Relaxed crystal structures

LaRh4Ge6 (I-42m), relaxed in r2SCAN:
{"group": "I-42m", "cell": {"a": 6.638, "c": 8.938}, "sites": [["La", "2a", 0, 0, 0], ["Rh", "8i", 0.1768, 0.1768, 0.4071], ["Ge", "4c", 0, 0.5, 0], ["Ge", "8i", 0.1767, 0.1767, 0.6899]]}

LaOs4Ge6 (I-42m), relaxed in r2SCAN:
{"group": "I-42m", "cell": {"a": 6.584, "c": 9.16}, "sites": [["La", "2a", 0, 0, 0], ["Os", "8i", 0.1679, 0.1679, 0.4115], ["Ge", "4c", 0, 0.5, 0], ["Ge", "8i", 0.1832, 0.1832, 0.698]]}

NaRh4Ge6 (I-42m), relaxed in r2SCAN:
{"group": "I-42m", "cell": {"a": 6.494, "c": 9.014}, "sites": [["Na", "2a", 0, 0, 0], ["Rh", "8i", 0.18, 0.18, 0.4165], ["Ge", "4c", 0, 0.5, 0], ["Ge", "8i", 0.1657, 0.1657, 0.7039]]}

SmRh4Sn6 (I-42m), relaxed in r2SCAN:
{"group": "I-42m", "cell": {"a": 6.963, "c": 9.651}, "sites": [["Sm", "2a", 0, 0, 0], ["Rh", "8i", 0.1841, 0.1841, 0.4208], ["Sn", "4c", 0, 0.5, 0], ["Sn", "8i", 0.1669, 0.1669, 0.7009]]}

KRh4Ge6 (I-42m), relaxed in r2SCAN:
{"group": "I-42m", "cell": {"a": 6.602, "c": 8.998}, "sites": [["K", "2a", 0, 0, 0], ["Rh", "8i", 0.1725, 0.1725, 0.4117], ["Ge", "4c", 0, 0.5, 0], ["Ge", "8i", 0.1751, 0.1751, 0.6978]]}

LaRu4Ge6 (I-42m), relaxed in r2SCAN:
{"group": "I-42m", "cell": {"a": 6.555, "c": 9.091}, "sites": [["La", "2a", 0, 0, 0], ["Ru", "8i", 0.1703, 0.1703, 0.4129], ["Ge", "4c", 0, 0.5, 0], ["Ge", "8i", 0.1823, 0.1823, 0.6967]]}
